Relaxed surfaces of Ni31Si12 (P321)

Miller indices refer to the conventional cell with roughly a = 6.6 Å, c = 12.1 Å. A slab's termination, or an adsorbate's site, needn't be the most stable one. Unless it was free, the lattice is the bulk crystal's, which may come from another functional.

A (0001) slab (31 Ni and 12 Si atoms), relaxed in PBEsol with the first 17 atoms held:
43
Lattice="6.5909 0 0 -3.2954 5.7079 0 0 0 24.9095" pbc="T T F"
Ni -0.959 2.044 10.527
Ni 2.005 3.856 10.527
Ni -1.046 5.516 10.527
Si 0 0 10.665
Si 3.295 1.903 10.879
Si 0 3.805 11.488
Ni 4.507 0.21 11.826
Ni 1.224 1.7 11.826
Ni 4.156 3.798 11.826
Ni 0 0 13.042
Ni -0.847 2.338 13.062
Ni 1.694 3.805 13.062
Ni -0.847 5.273 13.062
Ni 3.295 1.903 13.346
Si 4.493 0 14.223
Si 1.049 1.817 14.223
Si -2.246 3.891 14.223
Ni 0.743 2.439 7.066
Ni -1.555 3.845 7.066
Ni 0.812 5.132 7.066
Ni 3.295 1.903 7.614
Ni 0 0 8.215
Si 2.248 0.001 8.152
Si 5.466 1.946 8.152
Si 2.173 3.761 8.152
Ni 0 3.805 9.058
Ni 4.378 0.31 9.323
Ni 1.375 1.762 9.323
Ni 4.133 3.636 9.323
Ni 0 3.805 15.095
Ni 0 0 15.392
Ni 2.464 0.449 15.368
Ni 4.97 1.91 15.368
Ni 2.452 3.349 15.368
Ni 0.917 1.894 16.679
Ni -2.114 3.967 16.679
Ni 1.197 5.556 16.679
Si 3.295 1.903 17.019
Si 0 3.805 17.486
Si 0 0 17.704
Ni 2.258 0.095 17.839
Ni 5.38 1.908 17.839
Ni 2.248 3.705 17.839

A (10-10) slab (62 Ni and 24 Si atoms), relaxed in PBEsol with the first 30 atoms held:
86
Lattice="6.5909 0 0 0 12.1225 0 0 0 24.1311" pbc="T T F"
Ni 2.448 7.222 9.764
Ni 5.743 4.9 10.795
Ni 0.819 10.95 11.038
Si 5.434 0 11.13
Ni 5.632 2.365 11.09
Si 3.295 2.717 11.231
Ni 3.295 5.184 11.231
Ni 4.99 7.222 11.23
Ni 0.86 8.458 11.224
Si 3.295 8.796 11.231
Ni 3.295 11.311 11.231
Si 1.049 6.061 11.316
Ni 5.3 9.757 11.281
Ni 1.404 1.172 11.376
Ni 1.224 3.664 11.433
Ni 2.449 7.222 12.698
Ni 4.367 1.172 12.795
Ni 4.507 3.664 12.923
Ni 2.249 9.757 12.941
Ni 0 0 13.133
Si 2.313 0 13.133
Si 0 2.503 13.133
Ni 0 4.88 13.133
Si 4.493 6.061 13.133
Ni 0 7.242 13.133
Si 0 9.619 13.133
Ni 2.249 2.365 13.325
Ni 4.507 8.458 13.343
Ni 4.367 10.95 13.471
Ni 2.449 4.9 13.568
Ni 1.261 1.177 7.319
Ni 1.13 3.597 7.316
Ni 5.662 7.313 7.277
Ni 5.623 9.778 7.254
Si 5.866 12.049 7.327
Ni 3.534 0.06 7.396
Si 3.191 2.477 7.406
Ni 3.229 4.862 7.439
Si 1.192 6.118 7.436
Ni 3.275 7.253 7.429
Si 3.312 9.625 7.408
Ni 5.425 2.159 7.57
Ni 1.289 10.898 7.577
Ni 1.201 8.434 7.65
Ni 5.783 4.934 7.868
Ni 4.514 8.489 9.14
Si 4.34 6.063 9.2
Ni 4.769 10.978 9.183
Ni 6.575 0.807 9.348
Si 6.5 3.277 9.256
Ni 4.149 3.648 9.286
Ni 1.632 4.891 9.344
Si 0.029 9.429 9.314
Si 2.151 12.108 9.348
Ni 1.969 2.387 9.359
Ni 0.01 6.943 9.4
Ni 2.344 9.769 9.474
Ni 4.088 1.171 9.585
Ni 1.218 8.463 14.834
Ni 5.259 2.36 14.934
Ni 1.388 10.965 14.892
Ni 0.859 3.649 15.049
Ni 4.943 4.891 15.003
Si 1.037 6.071 14.952
Ni 3.276 6.943 15.005
Si 3.297 9.39 15.032
Ni 3.258 0.827 15.055
Si 3.226 3.289 15.097
Ni 5.641 9.747 15.186
Si 5.432 12.121 15.154
Ni 0.777 1.174 15.308
Ni 5.743 7.237 15.476
Ni 2.422 4.947 16.472
Ni 4.056 10.979 16.602
Ni 6.53 5.172 16.837
Ni 2.247 2.338 16.902
Si 6.504 2.779 16.932
Si 4.317 6.084 16.948
Ni 1.73 7.281 16.901
Ni 4.167 8.416 16.919
Ni 2.025 9.744 16.95
Ni 6.574 11.237 16.933
Si 2.122 12.12 16.907
Ni 4.708 1.239 17.018
Si 6.557 8.809 17.01
Ni 4.425 3.695 17.066

A (10-12) slab (93 Ni and 36 Si atoms), relaxed in PBEsol with the first 45 atoms held:
129
Lattice="6.5909 0 0 0 16.6515 0 0 0 26.0702" pbc="T T F"
Ni 2.005 13.191 10.769
Ni 3.295 16.291 11.145
Ni 1.694 2.649 11.366
Ni 4.367 7.741 11.398
Si 3.295 5.543 11.478
Ni 1.404 10.883 11.48
Si 0 13.856 11.465
Ni 5.744 16.008 11.476
Ni 4.156 14.097 11.702
Ni 5.632 5.703 11.822
Si 1.197 0.5 11.955
Ni 0 8.825 11.955
Si 2.313 8.825 11.955
Ni 5.632 11.948 12.089
Ni 4.156 3.554 12.208
Ni 5.744 1.643 12.434
Si 0 3.795 12.445
Ni 1.404 6.767 12.431
Si 3.295 12.108 12.433
Ni 4.367 9.91 12.513
Ni 1.694 15.001 12.545
Ni 3.295 1.359 12.765
Ni 2.005 4.46 13.141
Ni 1.224 12.658 13.23
Si 4.344 15.905 13.278
Si 5.434 7.452 13.414
Ni 5.743 13.996 13.612
Ni 2.249 10.416 13.716
Si 0 10.648 13.671
Ni 1.211 2.101 13.751
Ni 4.115 5.495 13.782
Ni 3.295 8.112 13.897
Ni 0 16.485 13.942
Ni 3.295 13.904 14.124
Ni 0 5.626 14.169
Ni 5.545 3.322 14.35
Ni 0.819 8.242 14.284
Ni 4.507 11.637 14.315
Si 3.295 3.09 14.395
Ni 2.448 16.393 14.453
Si 2.139 6.286 14.652
Ni 4.519 1.079 14.836
Si 1.049 14.484 14.788
Ni 5.3 9.277 14.925
Ni 0 12.378 15.301
Ni 0.218 3.597 7.171
Si 3.35 0.98 7.345
Ni 5.048 6.549 7.324
Ni 2.735 3.11 7.495
Si 6.589 9.439 7.466
Ni 0.666 11.566 7.476
Ni 4.545 14.872 7.462
Ni 0.952 1.353 7.621
Ni 2.296 9.673 7.704
Si 4.634 4.393 7.926
Si 5.401 12.814 7.865
Ni 3.082 12.852 7.874
Ni 2.268 15.816 7.894
Ni 0.901 7.463 8.052
Si 3.219 7.647 8.13
Ni 5.095 2.185 8.191
Ni 4.759 10.681 8.189
Si 6.566 16.037 8.239
Ni 2.458 5.452 8.255
Ni 0.912 13.849 8.326
Ni 0.056 5.355 8.665
Ni 5.231 8.36 8.958
Si 1.148 3.203 9.138
Ni 4.538 16.618 9.099
Si 2.097 11.36 9.238
Ni 2.442 1.207 9.502
Si 3.248 14.564 9.477
Ni 4.499 6.019 9.615
Ni 5.51 14.379 9.606
Ni 0.825 9.324 9.693
Ni 3.338 3.746 9.848
Ni 6.557 12.09 9.804
Ni 6.588 1.174 9.95
Ni 3.295 9.545 9.974
Ni 4.104 12.125 10.114
Ni 2.287 7.217 10.161
Ni 1.196 15.548 10.156
Ni 5.767 3.616 10.257
Si 0.005 7.045 10.261
Si 5.428 10.197 10.474
Si 4.366 1.752 10.618
Ni 1.228 4.99 10.709
Ni 4.964 15.405 15.532
Ni 1.103 3.854 15.565
Si 3.28 9.937 15.64
Ni 2.428 12.112 15.608
Si 6.562 1.693 15.673
Ni 4.771 7.004 15.708
Ni 0.902 10.167 15.855
Ni 2.288 1.778 15.983
Si 5.502 4.907 16.08
Si 4.49 13.244 16.113
Ni 3.195 5.072 16.222
Ni 2.454 7.962 16.251
Ni 0.845 16.345 16.328
Ni 4.505 2.903 16.529
Ni 0.842 6.11 16.483
Si 6.565 8.251 16.647
Ni 5.032 11.064 16.616
Ni 2.475 14.418 16.56
Si 3.293 16.543 16.626
Ni 6.558 14.13 16.843
Ni 5.308 0.557 17.317
Ni 4.49 8.747 17.511
Si 1.033 11.939 17.478
Si 2.183 3.444 17.674
Ni 2.477 10.135 17.82
Ni 6.563 4.077 17.881
Ni 0.791 1.596 18.036
Si 3.496 6.75 17.977
Ni 3.286 12.54 17.988
Ni 4.445 14.831 17.976
Ni 5.746 6.456 18.07
Ni 6.587 10.004 18.207
Ni 3.285 1.605 18.295
Ni 4.151 4.449 18.403
Ni 1.372 7.887 18.352
Ni 1.777 5.494 18.543
Ni 5.696 12.614 18.47
Si 6.584 15.728 18.455
Ni 2.205 16.114 18.49
Si 5.335 2.414 18.672
Ni 1.388 13.841 18.708
Si 4.463 10.711 18.775

A (10-11) slab (62 Ni and 24 Si atoms), relaxed in PBEsol with the first 35 atoms held:
86
Lattice="6.5909 0 0 3.2954 13.3991 0 0 0 24.3246" pbc="T T F"
Ni 4.156 6.034 10.237
Ni 3.295 1.984 10.44
Si 6.591 6.337 10.387
Ni 3.295 10.892 10.428
Ni 5.744 1.817 10.843
Ni 2.005 7.185 10.842
Ni 7.41 11.136 10.756
Si 1.197 3.052 10.943
Ni 5.744 4.288 11.044
Ni 5.3 12.318 11.044
Ni 4.115 8.368 11.131
Ni 3.295 4.121 11.446
Ni 6.591 8.612 11.458
Si 3.295 13.166 11.5
Ni 4.156 0.07 11.65
Si 8.73 9.39 11.713
Ni 1.694 1.191 12.171
Ni 7.802 5.131 12.154
Ni 5.545 6.478 12.344
Ni 4.7 10.345 12.435
Si 3.295 6.272 12.459
Si 4.344 2.278 12.587
Ni 8.928 11.546 12.684
Ni 6.591 3.035 13.038
Si 6.591 11.805 12.961
Ni 7.662 7.332 13.332
Ni 5.743 0.567 13.497
Ni 4.519 4.497 13.502
Ni 3.295 8.536 13.525
Si 5.609 8.536 13.525
Ni 4.519 12.576 13.548
Ni 2.448 3.106 13.553
Ni 7.662 9.74 13.719
Ni 3.295 0.638 14.012
Si 6.591 5.268 14.089
Ni 4.707 7.379 7.216
Ni 2.221 8.972 7.233
Si 6.525 8.814 7.401
Ni 7.947 12.879 7.41
Ni 2.391 0.673 7.582
Si 7.733 4.702 7.606
Si 6.632 0.835 7.84
Ni 3.26 5.493 7.974
Ni 4.401 9.754 8.123
Ni 7.707 6.938 8.266
Ni 6.639 10.962 8.272
Si 9.004 10.999 8.262
Ni 4.572 1.65 8.448
Ni 2.383 2.94 8.373
Ni 5.75 5.427 8.406
Ni 4.445 12.178 8.579
Ni 6.584 3.068 8.833
Si 3.248 7.696 8.879
Si 4.318 3.816 9.229
Ni 5.625 7.956 9.289
Si 6.604 13.199 9.388
Ni 8.01 9.163 9.455
Ni 8.881 12.999 9.565
Ni 1.21 0.977 9.761
Ni 1.714 4.936 9.78
Si 5.448 10.144 10.131
Ni 2.355 5.535 14.359
Si 1.065 1.384 14.477
Ni 4.649 6.728 14.566
Si 3.311 10.808 14.577
Ni 5.572 10.575 14.697
Ni 4.81 2.523 14.915
Ni 7.799 11.939 14.856
Ni 0.952 3.678 15.433
Si 2.147 7.752 15.408
Si 3.238 3.992 15.721
Ni 6.579 8.504 15.687
Ni 3.318 12.96 15.655
Ni 4.151 8.719 15.934
Si 4.526 0.556 16.038
Ni 5.371 4.706 15.97
Ni 5.732 12.788 15.971
Ni 2.581 1.867 16.053
Ni 7.366 6.102 16.119
Ni 8.587 9.894 16.143
Ni 6.514 1.799 16.381
Ni 3.307 6.144 16.524
Si 6.486 10.701 16.723
Ni 4.147 11.023 16.703
Si 5.379 6.89 16.758
Ni 8.257 12.044 17.19

A (01-12) slab (93 Ni and 36 Si atoms), relaxed in PBEsol:
129
Lattice="6.5909 0 0 0 16.6515 0 0 0 26.4561" pbc="T T F"
Ni 3.876 3.901 7.259
Ni 1.687 8.981 7.251
Si 3.256 6.013 7.429
Ni 5.46 5.853 7.654
Ni 4.527 14.058 7.844
Si 2.126 2.602 7.886
Ni 4.124 8.076 7.942
Si 6.441 7.864 7.96
Si 1.196 11.074 7.951
Ni 5.591 16.225 8.028
Ni 1.401 4.738 8.052
Ni 2.444 12.915 8.126
Ni 0 1.849 8.231
Ni 5.736 10.067 8.249
Ni 0.019 13.03 8.201
Si 3.321 15.899 8.186
Ni 4.156 1.604 8.413
Ni 3.315 10.329 8.435
Ni 1.242 15.061 8.642
Si 5.629 3.856 8.763
Ni 1.867 7.109 8.762
Si 4.552 12.155 9.048
Ni 1.994 0.772 9.212
Ni 3.374 3.753 9.552
Ni 1.205 9.402 9.574
Ni 6.552 5.864 9.767
Ni 4.036 6.288 9.797
Si 6.561 0.142 9.914
Ni 0.95 3.312 10.019
Si 3.295 8.538 10.029
Ni 0.029 11.489 10.018
Ni 3.305 14.179 9.975
Ni 5.778 14.6 9.958
Ni 5.647 8.19 10.062
Ni 4.185 16.517 10.199
Ni 2.509 11.727 10.292
Si 2.051 5.358 10.42
Si 1.098 13.493 10.438
Ni 5.506 2.049 10.485
Ni 4.544 10.365 10.626
Si 3.256 1.891 10.777
Ni 1.653 15.676 11.043
Ni 5.046 4.375 11.103
Ni 1.402 7.499 11.148
Ni 4.913 12.701 11.311
Si 0.017 9.644 11.555
Ni 1.196 1.373 11.668
Si 5.492 6.526 11.717
Ni 2.272 9.685 11.831
Ni 2.396 3.599 11.994
Si 4.391 14.888 11.968
Ni 5.761 0.052 12.103
Ni 4.412 8.47 12.196
Ni 0.924 11.8 12.204
Si 0.049 3.207 12.28
Ni 3.335 5.927 12.307
Ni 3.299 0.323 12.409
Ni 0.831 5.519 12.427
Ni 2.462 13.717 12.401
Si 3.3 11.549 12.472
Ni 0.005 14.187 12.465
Ni 4.535 2.423 12.737
Ni 5.336 10.82 12.978
Ni 0.051 7.826 13.228
Si 2.372 7.826 13.228
Si 1.196 16.152 13.228
Ni 5.336 4.832 13.478
Ni 4.535 13.229 13.72
Ni 0.005 1.466 13.992
Si 3.3 4.104 13.984
Ni 0.831 10.133 14.029
Ni 3.299 15.33 14.047
Ni 2.462 1.935 14.055
Ni 3.335 9.725 14.149
Si 0.049 12.446 14.176
Ni 0.924 3.852 14.252
Ni 4.412 7.182 14.26
Ni 5.761 15.601 14.353
Si 4.391 0.764 14.488
Ni 2.396 12.053 14.462
Ni 2.272 5.967 14.625
Si 5.492 9.126 14.739
Ni 1.196 14.279 14.788
Si 0.017 6.008 14.902
Ni 4.913 2.951 15.145
Ni 1.402 8.153 15.308
Ni 5.046 11.278 15.353
Ni 1.653 16.628 15.413
Si 3.256 13.761 15.679
Ni 4.544 5.288 15.83
Si 1.098 2.159 16.018
Si 2.051 10.295 16.036
Ni 5.506 13.603 15.972
Ni 2.509 3.925 16.164
Ni 4.185 15.787 16.257
Ni 0.029 4.163 16.438
Si 3.295 7.115 16.427
Ni 5.647 7.463 16.394
Ni 0.95 12.34 16.437
Ni 5.778 1.053 16.498
Ni 3.305 1.473 16.481
Si 6.561 15.511 16.542
Ni 4.036 9.364 16.659
Ni 6.552 9.788 16.689
Ni 1.205 6.251 16.882
Ni 3.374 11.9 16.904
Ni 1.994 14.88 17.244
Si 4.552 3.497 17.408
Ni 1.867 8.543 17.695
Si 5.629 11.796 17.693
Ni 1.242 0.591 17.814
Ni 3.315 5.324 18.021
Ni 4.156 14.048 18.043
Ni 5.736 5.585 18.207
Ni 0 13.803 18.225
Ni 0.019 2.623 18.255
Ni 2.444 2.738 18.331
Si 3.321 16.405 18.27
Ni 1.401 10.915 18.404
Ni 5.591 16.079 18.428
Si 1.196 4.578 18.505
Ni 4.124 7.576 18.514
Si 6.441 7.789 18.497
Ni 4.527 1.594 18.612
Si 2.126 13.05 18.57
Ni 5.46 9.8 18.802
Si 3.256 9.639 19.027
Ni 1.687 6.671 19.206
Ni 3.876 11.752 19.197
